Relaxed structures: Ia-3 Mg3P2(110) on Fd-3m ZnGa2O4(110)

1 cell of Mg3P2(110) on 2 of ZnGa2O4(110), with [1-11] along [1-1-2]; the film is strained by −1.7% and −1.7% in the plane and +1.1% along its normal. The learned potential PET-MAD placed the film on the substrate, for up to three pairs of terminations. DFT then relaxed up to 6 Å on each side of the interface, with the rest of the substrate held and the rest of the film rigid, and the same atoms of each slab alone.

The interface (56 Ga, 60 Mg, 112 O, 40 P and 28 Zn atoms), relaxed in r2SCAN+rVV10:
296
Lattice="5.8848 8.3223 0 -5.8848 8.3223 0 0 0 56" pbc="T T F"
O -2.932 4.869 7.488
O 2.953 4.869 7.488
O -2.941 9.611 7.868
O 2.944 9.611 7.868
Ga -2.938 11.501 7.911
Ga 2.947 11.501 7.911
Zn -2.941 6.181 8.882
Zn 2.944 6.181 8.882
O -1.549 2.924 9.243
O 1.551 2.928 9.238
O -4.457 7.407 9.192
O -1.426 7.407 9.193
O 1.428 7.407 9.192
O 4.459 7.407 9.193
O -1.549 11.247 9.243
O 1.551 11.251 9.238
Ga -4.28 9.238 9.27
Ga -1.603 9.236 9.273
Ga 1.605 9.238 9.27
Ga 4.281 9.236 9.273
Zn 0 3.943 9.495
Zn -0.001 12.266 9.495
O 0.002 0.962 10.377
Ga 0.002 7.223 10.45
O 0.002 9.284 10.377
Ga 0.002 15.546 10.45
O -2.942 9.487 10.642
O 2.943 9.487 10.642
Ga -2.943 11.447 10.723
Ga 2.942 11.447 10.723
O -2.943 5.07 10.753
O 2.942 5.07 10.753
O 0 5.299 10.765
O 0 13.621 10.765
Zn 0 2.032 12.088
O -1.577 3.221 12.125
O 1.576 3.222 12.124
Ga -1.485 5.237 12.105
Ga 1.485 5.237 12.106
O -4.575 7.183 12.09
O -1.311 7.184 12.091
O 1.31 7.183 12.09
O 4.574 7.184 12.091
Zn 0 10.354 12.088
O -1.577 11.543 12.125
O 1.576 11.544 12.124
Ga -1.485 13.56 12.105
Ga 1.485 13.559 12.106
Zn -2.942 8.228 12.164
Zn 2.942 8.228 12.164
O -2.942 5.106 13.434
O 2.942 5.106 13.434
O 0 5.296 13.434
O 0 13.619 13.434
Ga 0 7.282 13.569
Ga -2.942 11.443 13.569
Ga 2.942 11.443 13.569
Ga 0 15.604 13.569
O 0 0.945 13.703
O 0 9.268 13.703
O -2.942 9.458 13.703
O 2.942 9.458 13.703
O -1.605 3.026 15.04
O 1.605 3.026 15.04
Zn 0 4.161 15.04
Zn -2.942 6.242 15.04
Zn 2.942 6.242 15.04
O -4.548 7.377 15.04
O -1.337 7.377 15.04
O 1.337 7.377 15.04
O 4.548 7.377 15.04
Ga -4.414 9.363 15.04
Ga -1.471 9.363 15.04
Ga 1.471 9.363 15.04
Ga 4.414 9.363 15.04
O -1.605 11.348 15.04
O 1.606 11.348 15.04
Zn 0 12.483 15.04
O 0 0.945 16.377
O 0 9.268 16.377
O -2.942 9.458 16.377
O 2.942 9.458 16.377
Ga 0 7.282 16.511
Ga -2.942 11.443 16.511
Ga 2.942 11.443 16.511
Ga 0 15.604 16.511
O -2.942 5.106 16.645
O 2.942 5.106 16.645
O 0 5.296 16.645
O 0 13.619 16.645
Zn 0 2.081 17.982
O -1.605 3.216 17.982
O 1.605 3.216 17.982
Ga -1.471 5.202 17.982
Ga 1.471 5.202 17.982
O -4.548 7.187 17.982
O -1.337 7.187 17.982
O 1.337 7.187 17.982
O 4.548 7.187 17.982
Zn -2.942 8.322 17.982
Zn 2.942 8.322 17.982
Zn 0 10.403 17.982
O -1.605 11.538 17.982
O 1.605 11.538 17.982
Ga -1.471 13.524 17.982
Ga 1.471 13.524 17.982
O -2.942 5.106 19.319
O 2.942 5.106 19.319
O 0 5.296 19.319
O 0 13.619 19.319
Ga 0 7.282 19.454
Ga -2.942 11.443 19.454
Ga 2.942 11.443 19.454
Ga 0 15.604 19.454
O 0 0.945 19.588
O 0 9.268 19.588
O -2.942 9.458 19.588
O 2.942 9.458 19.588
O -1.605 3.026 20.925
O 1.605 3.026 20.925
Zn 0 4.161 20.925
Zn -2.942 6.242 20.925
Zn 2.942 6.242 20.925
O -4.548 7.377 20.925
O -1.337 7.377 20.925
O 1.337 7.377 20.925
O 4.548 7.377 20.925
Ga -4.414 9.363 20.925
Ga -1.471 9.363 20.925
Ga 1.471 9.363 20.925
Ga 4.414 9.363 20.925
O -1.605 11.348 20.925
O 1.606 11.348 20.925
Zn 0 12.483 20.925
O 0 0.945 22.262
O 0 9.268 22.262
O -2.942 9.458 22.262
O 2.942 9.458 22.262
Ga 0 7.282 22.396
Ga -2.942 11.443 22.396
Ga 2.942 11.443 22.396
Ga 0 15.604 22.396
O -2.942 5.106 22.53
O 2.942 5.106 22.53
O 0 5.296 22.53
O 0 13.619 22.53
O -1.592 3.22 23.841
Ga 1.463 5.171 23.845
O 1.586 11.534 23.818
Ga -1.46 13.505 23.838
Zn 0.02 2.078 23.896
O 1.618 3.202 23.883
Ga -1.471 5.218 23.854
O -4.561 7.209 23.864
O -1.318 7.185 23.872
O 1.338 7.163 23.882
O 4.546 7.207 23.857
Zn -2.931 8.313 23.855
Zn 2.925 8.332 23.881
Zn -0.008 10.382 23.887
O -1.602 11.515 23.872
Ga 1.454 13.53 23.853
O 2.955 5.036 25.126
O -2.963 5.09 25.137
O 0.014 5.273 25.215
O -0.03 13.664 25.194
Ga 2.938 11.416 25.252
Ga -0.011 15.72 25.327
Ga 0.04 7.231 25.428
Ga -2.919 11.419 25.414
O -0.001 9.236 25.519
O -3.012 9.456 25.466
O 2.948 9.488 25.479
O 0.022 1.075 25.606
Zn 3.051 6.36 26.436
Zn -3.08 6.27 26.638
O 1.547 11.408 26.631
O -1.401 7.313 26.726
O 4.514 7.529 26.72
Ga -1.549 9.23 26.702
O -1.678 3.136 26.784
Zn -0.073 4.199 26.84
O -4.628 7.381 26.796
O 1.458 7.444 26.762
Ga 1.457 9.401 26.831
O -1.527 11.22 26.805
Zn -0.058 12.552 26.778
O 1.644 3.064 26.931
Ga 4.379 9.467 26.907
Ga -4.375 9.34 26.962
O -2.831 9.168 28.142
Ga 2.733 11.832 28.076
O 3.12 5.513 28.171
O 2.867 9.783 28.163
Mg -0.207 15.193 28.173
O -2.734 5.343 28.371
Ga 2.138 4.023 28.548
Mg 1.715 6.897 28.678
Mg -1.517 7.006 28.75
Mg -1.258 11.028 28.78
P -0.08 0.931 29.003
P 0.093 4.973 29.11
P 0.092 8.973 29.072
P 0.314 12.937 29.092
Mg -3.679 9.123 29.907
Mg 2.333 9.443 30.037
Mg -0.466 2.944 30.339
Mg -3.475 5.254 30.285
P -2.886 11.419 30.759
P 3.04 7.134 30.989
Mg -1.147 13.403 31.136
Mg 1.505 5.215 31.172
P -2.632 7.348 31.304
Mg 5.005 8.487 31.324
Mg -1.03 9.32 31.324
P 3.163 11.385 31.264
Mg 1.454 11.34 33.145
P 0.268 1.212 33.191
Mg 1.916 7.401 33.232
Mg -1.258 3.285 33.326
Mg -4.313 7.39 33.296
P 0.267 13.544 33.255
Mg 1.954 3.007 33.41
P 0.441 5.144 33.374
Mg -1.259 6.983 33.438
P 0.116 9.21 33.523
Mg 4.697 9.213 35.244
Mg -1.307 13.581 35.19
P 3.084 11.249 35.253
Mg -1.592 9.48 35.418
P -2.825 7.27 35.465
P 3.057 7.268 35.467
Mg 1.826 13.377 35.512
Mg 1.42 5.322 35.686
Mg 1.538 9.281 35.741
P -2.849 11.609 35.677
P 0.119 13.692 37.392
Mg -1.629 3.166 37.469
Mg -1.232 7.054 37.467
Mg -4.358 7.537 37.504
P -0.178 1.023 37.604
P -0.14 9.346 37.603
Mg 1.533 2.832 37.699
Mg 4.249 7.199 37.74
Mg -1.234 11.637 37.74
P 0.123 5 37.815
P -2.848 7.084 39.526
Mg 1.533 9.42 39.468
Mg 1.421 13.376 39.52
Mg 1.827 5.324 39.697
P -2.825 11.429 39.741
P 3.059 11.43 39.739
Mg -1.594 9.212 39.786
Mg -1.3 5.117 40.013
P 3.08 7.451 39.956
Mg 4.692 9.482 39.963
Mg 1.469 2.899 41.744
Mg -4.018 7.336 41.742
P 0.111 9.534 41.666
Mg -1.296 11.702 41.782
P 0.373 5.19 41.881
P 0.41 13.512 41.88
Mg 4.589 6.999 41.977
Mg 1.463 7.481 42.017
Mg 1.864 11.369 42.013
P 0.116 0.844 42.091
Mg -1.307 5.259 43.743
Mg -1.188 9.213 43.797
P -2.796 11.251 43.815
Mg 1.83 5.059 44.033
P -2.826 7.278 44.007
P 3.075 7.271 44.002
Mg 4.276 9.504 43.957
P 3.03 11.623 44.213
Mg 1.44 13.638 44.228
Mg -4.369 9.278 44.28
P 0.114 5.386 45.909
Mg 4.644 7.046 46.026
Mg 1.554 7.512 46.049
Mg -1.555 11.498 46.002
P -0.095 9.366 46.116
P -0.181 1.037 46.189
Mg -1.636 7.245 46.306
Mg 1.618 11.171 46.346
Mg -1.266 3.356 46.359
P 0.219 13.375 46.439
Mg 1.563 4.955 47.842
Mg -4.171 9.335 47.775
Mg -3.668 5.372 48.078
P 2.987 7.011 48.125
Mg 3.876 9.26 48.108
P -2.78 11.401 48.3
Mg -1.237 9.42 48.37
P 3.106 11.479 48.357
Mg -1.376 13.42 48.358
P -2.726 7.52 48.552

The strained slab of Ia-3 Mg3P2(110) alone (60 Mg and 40 P atoms), relaxed in r2SCAN+rVV10:
100
Lattice="5.8848 8.3223 0 -5.8848 8.3223 0 0 0 33.6" pbc="T T F"
P 0.242 5.384 6.873
P -0.084 1.064 7.098
P -0.273 9.288 7.145
Mg -1.581 11.418 7.2
Mg 1.436 7.493 7.29
P 0.163 13.208 7.337
Mg -0.807 15.437 7.288
Mg -0.892 3.331 7.44
Mg -1.447 7.022 7.548
Mg 1.363 11.043 7.659
Mg -4.363 9.388 8.975
Mg 1.429 5.045 9.072
P 3.139 7.074 9.075
Mg 4.373 9.258 9.27
P 3.15 11.495 9.304
Mg 1.807 13.648 9.267
P -2.837 11.394 9.353
P -2.812 7.435 9.574
Mg -1.182 9.451 9.576
Mg -1.26 13.357 9.584
P 0.12 1.192 11.265
Mg 1.936 7.321 11.317
Mg 1.519 11.213 11.336
Mg -1.241 3.362 11.405
P 0.463 5.181 11.471
P 0.392 13.488 11.478
Mg 1.873 3 11.622
Mg -1.264 6.966 11.581
Mg -4.417 7.471 11.629
P 0.161 9.146 11.68
Mg -1.28 13.567 13.339
Mg 4.725 9.199 13.393
P 3.112 11.235 13.402
P -2.798 7.255 13.613
P 3.085 7.254 13.616
Mg -1.564 9.466 13.567
Mg 1.854 13.363 13.661
Mg 1.448 5.307 13.835
P -2.821 11.594 13.826
Mg 1.566 9.267 13.889
P 0.147 13.678 15.541
Mg -1.601 3.152 15.618
Mg -1.204 7.04 15.616
Mg -4.33 7.523 15.653
P -0.15 1.008 15.753
Mg 1.561 2.818 15.848
P -0.112 9.331 15.752
Mg 4.277 7.184 15.889
Mg -1.206 11.622 15.889
P 0.151 4.986 15.964
Mg 1.561 9.406 17.617
P -2.82 7.07 17.675
Mg 1.449 13.362 17.669
Mg 1.854 5.31 17.845
Mg -1.566 9.197 17.934
P -2.797 11.415 17.89
P 3.086 11.415 17.888
P 3.108 7.437 18.104
Mg 4.72 9.467 18.111
Mg -1.272 5.103 18.162
P 0.139 9.52 19.815
Mg 1.496 2.885 19.893
Mg -3.99 7.321 19.891
Mg -1.268 11.687 19.931
P 0.401 5.176 20.03
P 0.438 13.498 20.029
Mg 4.617 6.984 20.126
P 0.144 0.83 20.24
Mg 1.49 7.467 20.166
Mg 1.892 11.354 20.162
Mg -1.28 5.244 21.892
Mg -1.16 9.199 21.945
P -2.768 11.236 21.963
Mg 4.303 9.49 22.106
Mg 1.858 5.044 22.182
P -2.798 7.263 22.156
P 3.103 7.256 22.151
Mg -4.341 9.263 22.429
P 3.058 11.609 22.362
Mg 1.468 13.624 22.377
P 0.142 5.371 24.058
Mg 4.672 7.032 24.175
Mg 1.582 7.498 24.198
Mg -1.527 11.484 24.151
P -0.153 1.023 24.337
P -0.067 9.351 24.265
Mg -1.239 3.342 24.508
Mg -1.608 7.231 24.455
Mg 1.646 11.156 24.495
P 0.247 13.361 24.587
Mg -4.143 9.32 25.924
Mg 1.591 4.941 25.991
Mg -3.64 5.358 26.227
P 3.015 6.997 26.274
Mg 3.904 9.246 26.257
P -2.752 11.386 26.449
Mg -1.209 9.406 26.518
P 3.134 11.465 26.506
Mg -1.348 13.406 26.507
P -2.698 7.506 26.701

The interface (56 Ga, 60 Mg, 112 O, 40 P and 28 Zn atoms), relaxed in r2SCAN+rVV10:
296
Lattice="5.8848 8.3223 0 -5.8848 8.3223 0 0 0 56" pbc="T T F"
O -2.932 4.869 7.315
O 2.953 4.869 7.315
O -2.941 9.611 7.695
O 2.944 9.611 7.695
Ga -2.938 11.501 7.738
Ga 2.947 11.501 7.738
Zn -2.941 6.181 8.709
Zn 2.944 6.181 8.709
O -4.457 7.407 9.019
O -1.426 7.407 9.02
O 1.428 7.407 9.019
O 4.459 7.407 9.02
O -1.549 2.924 9.07
O 1.551 2.928 9.065
Ga -4.28 9.238 9.097
Ga -1.603 9.236 9.1
Ga 1.605 9.238 9.097
Ga 4.281 9.236 9.1
O -1.549 11.247 9.07
O 1.551 11.251 9.065
Zn 0 3.943 9.322
Zn -0.001 12.266 9.322
O 0.002 0.962 10.204
O 0.002 9.284 10.204
Ga 0.002 7.223 10.277
Ga 0.002 15.546 10.277
O -2.942 9.487 10.469
O 2.943 9.487 10.469
O -2.943 5.07 10.58
O 2.942 5.07 10.58
O 0 5.299 10.593
Ga -2.943 11.447 10.55
Ga 2.942 11.447 10.55
O 0 13.621 10.593
Zn 0 2.032 11.915
Ga -1.485 5.237 11.932
Ga 1.485 5.237 11.933
O -4.575 7.183 11.917
O -1.311 7.184 11.918
O 1.31 7.183 11.917
O 4.574 7.184 11.918
Zn 0 10.354 11.915
Ga -1.485 13.56 11.932
Ga 1.485 13.559 11.933
O -1.577 3.221 11.952
O 1.576 3.222 11.951
Zn -2.942 8.228 11.991
Zn 2.942 8.228 11.991
O -1.577 11.543 11.952
O 1.576 11.544 11.951
O -2.942 5.106 13.262
O 2.942 5.106 13.262
O 0 5.296 13.262
O 0 13.619 13.262
Ga 0 7.282 13.396
Ga -2.942 11.443 13.396
Ga 2.942 11.443 13.396
Ga 0 15.604 13.396
O 0 0.945 13.53
O 0 9.268 13.53
O -2.942 9.458 13.53
O 2.942 9.458 13.53
O -1.605 3.026 14.867
O 1.605 3.026 14.867
Zn 0 4.161 14.867
Zn -2.942 6.242 14.867
Zn 2.942 6.242 14.867
O -4.548 7.377 14.867
O -1.337 7.377 14.867
O 1.337 7.377 14.867
O 4.548 7.377 14.867
Ga -4.414 9.363 14.867
Ga -1.471 9.363 14.867
Ga 1.471 9.363 14.867
Ga 4.414 9.363 14.867
O -1.605 11.348 14.867
O 1.606 11.348 14.867
Zn 0 12.483 14.867
O 0 0.945 16.204
O 0 9.268 16.204
O -2.942 9.458 16.204
O 2.942 9.458 16.204
Ga 0 7.282 16.338
Ga -2.942 11.443 16.338
Ga 2.942 11.443 16.338
Ga 0 15.604 16.338
O -2.942 5.106 16.473
O 2.942 5.106 16.473
O 0 5.296 16.473
O 0 13.619 16.473
Zn 0 2.081 17.809
O -1.605 3.216 17.809
O 1.605 3.216 17.809
Ga -1.471 5.202 17.809
Ga 1.471 5.202 17.809
O -4.548 7.187 17.809
O -1.337 7.187 17.809
O 1.337 7.187 17.809
O 4.548 7.187 17.809
Zn -2.942 8.322 17.809
Zn 2.942 8.322 17.809
Zn 0 10.403 17.809
O -1.605 11.538 17.809
O 1.605 11.538 17.809
Ga -1.471 13.524 17.809
Ga 1.471 13.524 17.809
O -2.942 5.106 19.146
O 2.942 5.106 19.146
O 0 5.296 19.146
O 0 13.619 19.146
Ga 0 7.282 19.281
Ga -2.942 11.443 19.281
Ga 2.942 11.443 19.281
Ga 0 15.604 19.281
O 0 0.945 19.415
O 0 9.268 19.415
O -2.942 9.458 19.415
O 2.942 9.458 19.415
O -1.605 3.026 20.752
O 1.605 3.026 20.752
Zn 0 4.161 20.752
Zn -2.942 6.242 20.752
Zn 2.942 6.242 20.752
O -4.548 7.377 20.752
O -1.337 7.377 20.752
O 1.337 7.377 20.752
O 4.548 7.377 20.752
Ga -4.414 9.363 20.752
Ga -1.471 9.363 20.752
Ga 1.471 9.363 20.752
Ga 4.414 9.363 20.752
O -1.605 11.348 20.752
O 1.606 11.348 20.752
Zn 0 12.483 20.752
O 0 0.945 22.089
O 0 9.268 22.089
O -2.942 9.458 22.089
O 2.942 9.458 22.089
Ga 0 7.282 22.223
Ga -2.942 11.443 22.223
Ga 2.942 11.443 22.223
Ga 0 15.604 22.223
O -2.942 5.106 22.357
O 2.942 5.106 22.357
O 0 5.296 22.357
O 0 13.619 22.357
O 1.597 3.194 23.63
O 1.579 11.512 23.63
Zn -0.011 2.075 23.701
O -1.6 3.209 23.651
Ga -1.456 5.214 23.683
Ga 1.455 5.203 23.698
O -4.566 7.186 23.748
O -1.32 7.197 23.716
O 1.312 7.189 23.721
O 4.554 7.195 23.66
Zn -2.936 8.3 23.685
Zn 2.928 8.295 23.71
Zn -0.013 10.363 23.733
O -1.592 11.528 23.666
Ga -1.478 13.544 23.687
Ga 1.442 13.508 23.671
O -2.949 5.064 24.922
O 2.941 5.075 24.964
O -0.007 5.31 25.086
Ga -2.931 11.402 25.062
Ga 2.913 11.394 25.056
O -0.016 13.617 25.073
Ga -0.005 7.287 25.311
O 2.917 9.46 25.344
Ga -0.073 15.58 25.254
O -0.024 0.978 25.367
O -0.057 9.335 25.433
O -2.905 9.419 25.359
Zn -3.105 6.438 26.195
O 1.533 3.11 26.372
O 1.523 11.481 26.448
O -1.657 2.969 26.488
Zn 2.748 6.31 26.453
O 4.356 7.37 26.453
Ga -4.394 9.43 26.548
O -1.471 7.337 26.617
O 1.337 7.578 26.649
O -1.657 11.307 26.599
Zn -0.04 4.201 26.746
O -4.612 7.521 26.713
Ga 4.411 9.267 26.664
Ga 1.485 9.457 26.651
Ga -1.451 9.295 26.789
Zn -0.098 12.547 26.764
Ga -3.017 11.786 27.815
Ga 3.007 11.986 27.789
O -3.28 5.465 27.925
O 2.53 5.213 28.073
O -3.551 9.981 28.208
O 2.356 10.217 28.356
Mg -1.61 6.499 28.604
Mg 1.065 14.937 28.586
P 5.164 8.527 29.01
P -0.72 4.134 29.056
P -0.631 8.805 29.058
Mg 3.571 6.44 29.2
P -0.498 12.915 29.2
Mg 0.826 2.119 29.344
Mg 0.717 10.778 29.368
Mg 3.673 10.237 29.844
P -3.51 6.811 30.929
Mg -2.207 8.985 31.025
Mg 0.543 4.629 31.215
Mg 0.922 8.432 31.162
Mg -2.126 12.553 31.383
Mg 1.029 13.115 31.393
P 2.356 6.424 31.479
P -3.889 10.786 31.5
P 2.002 10.75 31.529
Mg -5.249 8.485 31.568
Mg -2.352 6.519 33.177
P -0.725 8.512 33.183
Mg 3.722 10.871 33.279
Mg 3.984 6.752 33.422
P -0.62 12.892 33.424
P -0.677 4.58 33.476
Mg 0.526 10.624 33.577
Mg 0.863 6.581 33.734
P 5.253 8.881 33.692
Mg 0.943 2.639 33.763
P 2.285 10.969 35.404
Mg -1.844 8.77 35.48
Mg -2.242 12.656 35.481
Mg 0.878 13.136 35.519
P -3.301 6.625 35.617
P 2.547 6.624 35.618
Mg -1.847 4.481 35.75
Mg -5.007 8.433 35.715
Mg 3.637 8.915 35.754
P -3.595 10.601 35.828
Mg 0.867 6.693 37.48
Mg 0.986 10.648 37.534
P -0.626 12.684 37.543
Mg 0.583 2.593 37.708
Mg 4 6.489 37.802
P -0.654 8.703 37.757
P 5.233 8.704 37.755
P -0.675 4.721 37.967
Mg -2.29 6.756 37.976
Mg -2.172 10.716 38.031
P 2.293 6.804 39.682
Mg -4.943 8.489 39.757
Mg 3.701 8.972 39.794
Mg 0.546 12.923 39.759
P -3.851 10.78 39.893
P 1.996 10.78 39.894
Mg -2.178 4.267 39.989
Mg 0.941 4.749 40.03
Mg 0.539 8.633 40.03
P -3.588 6.435 40.105
Mg 3.595 6.488 41.81
P 5.211 8.519 41.816
Mg -2.178 10.855 41.758
P -0.651 4.542 42.031
Mg -1.884 6.759 41.987
P -0.652 12.864 42.029
Mg 0.58 2.324 42.076
P -0.63 8.886 42.245
Mg 0.981 10.916 42.253
Mg 0.874 14.874 42.303
Mg -2.275 4.332 44.007
Mg 4.008 8.792 44.009
P -3.578 10.968 43.959
Mg 0.88 4.824 44.054
P -3.347 6.633 44.16
P 2.602 6.614 44.162
Mg 0.908 8.438 44.227
Mg -2.215 8.903 44.299
Mg -1.806 12.796 44.32
P 2.271 10.607 44.364
Mg 0.948 2.352 46.05
Mg 0.877 15.082 46.043
P -0.677 4.369 46.056
P -0.577 8.619 46.324
P 5.188 8.724 46.272
Mg -1.932 6.478 46.369
Mg 0.642 10.857 46.359
Mg 3.584 6.743 46.558
P -0.594 13.041 46.554
Mg 3.671 10.732 46.653
Mg -2.376 9.088 47.953
Mg 0.703 4.779 48.071
Mg 1.273 8.468 48.186
P -3.58 6.916 48.287
Mg 1.362 13.001 48.341
Mg -5.31 8.707 48.416
Mg -2.292 12.633 48.352
P 2.079 10.732 48.525
P -4.017 10.836 48.471
P 2.39 6.409 48.744

The strained slab of Ia-3 Mg3P2(110) alone (60 Mg and 40 P atoms), relaxed in r2SCAN+rVV10:
100
Lattice="5.8848 8.3223 0 -5.8848 8.3223 0 0 0 33.6" pbc="T T F"
P -0.556 4.293 6.861
Mg 0.933 2.378 7.064
P -0.627 8.658 7.065
P 5.252 8.725 7.124
Mg 0.772 15.027 7.07
Mg -1.523 6.437 7.347
Mg 0.199 10.867 7.314
P -0.742 13.102 7.309
Mg 3.712 6.834 7.581
Mg 3.888 10.801 7.655
P -3.509 6.757 8.983
Mg 0.52 4.564 9.131
Mg 0.889 8.441 9.071
Mg -2.116 8.968 9.081
P 1.985 10.768 9.242
P -3.839 10.759 9.329
Mg -5.302 8.626 9.435
Mg -2.171 12.603 9.393
Mg 0.911 13.083 9.406
P 2.278 6.419 9.541
Mg -2.292 6.482 11.202
P -0.702 8.507 11.216
Mg 3.684 10.844 11.155
P -0.663 4.527 11.433
Mg 3.999 6.744 11.402
P -0.642 12.856 11.44
Mg 0.556 10.62 11.478
P 5.256 8.875 11.636
Mg 0.98 2.594 11.665
Mg 0.846 6.563 11.72
Mg -1.848 8.75 13.432
P 2.282 10.949 13.356
Mg -2.246 12.636 13.434
Mg 0.874 13.116 13.472
P -3.304 6.605 13.569
P 2.544 6.604 13.571
Mg -1.85 4.461 13.702
Mg -5.011 8.413 13.667
Mg 3.633 8.895 13.707
P -3.598 10.581 13.781
Mg 0.863 6.673 15.433
Mg 0.982 10.627 15.486
P -0.63 12.664 15.495
Mg 0.579 2.573 15.661
P -0.658 8.682 15.709
P 5.23 8.684 15.707
Mg 3.997 6.469 15.754
P -0.679 4.701 15.919
Mg -2.294 6.736 15.929
Mg -2.176 10.696 15.983
P 2.289 6.784 17.634
Mg -4.947 8.468 17.709
Mg 3.697 8.951 17.746
Mg 0.542 12.903 17.712
P -3.854 10.76 17.845
P 1.992 10.759 17.846
Mg -2.182 4.247 17.942
Mg 0.937 4.729 17.982
Mg 0.535 8.613 17.982
P -3.591 6.415 18.058
Mg -2.182 10.835 19.711
Mg 3.591 6.468 19.762
P 5.207 8.499 19.769
Mg -1.888 6.739 19.939
Mg 0.576 2.304 20.028
P -0.655 4.521 19.984
P -0.656 12.844 19.982
P -0.634 8.866 20.198
Mg 0.978 10.896 20.205
Mg 0.871 14.854 20.256
P -3.582 10.948 21.911
Mg -2.279 4.311 21.959
Mg 0.877 4.804 22.006
Mg 4.005 8.772 21.962
P -3.351 6.612 22.112
P 2.598 6.593 22.115
Mg 0.904 8.418 22.179
Mg -2.218 8.883 22.252
P 2.267 10.586 22.316
Mg -1.81 12.776 22.272
Mg 0.944 2.332 24.002
P -0.68 4.348 24.008
Mg 0.873 15.061 23.995
P 5.185 8.704 24.225
Mg -1.936 6.458 24.321
P -0.581 8.599 24.276
Mg 0.639 10.837 24.311
Mg 3.58 6.723 24.511
P -0.598 13.021 24.507
Mg 3.668 10.712 24.606
Mg -2.38 9.068 25.906
Mg 0.7 4.759 26.023
Mg 1.27 8.448 26.139
P -3.584 6.896 26.24
Mg -2.296 12.612 26.305
Mg 1.358 12.981 26.294
Mg -5.314 8.687 26.368
P -4.021 10.816 26.424
P 2.075 10.712 26.478
P 2.386 6.389 26.696
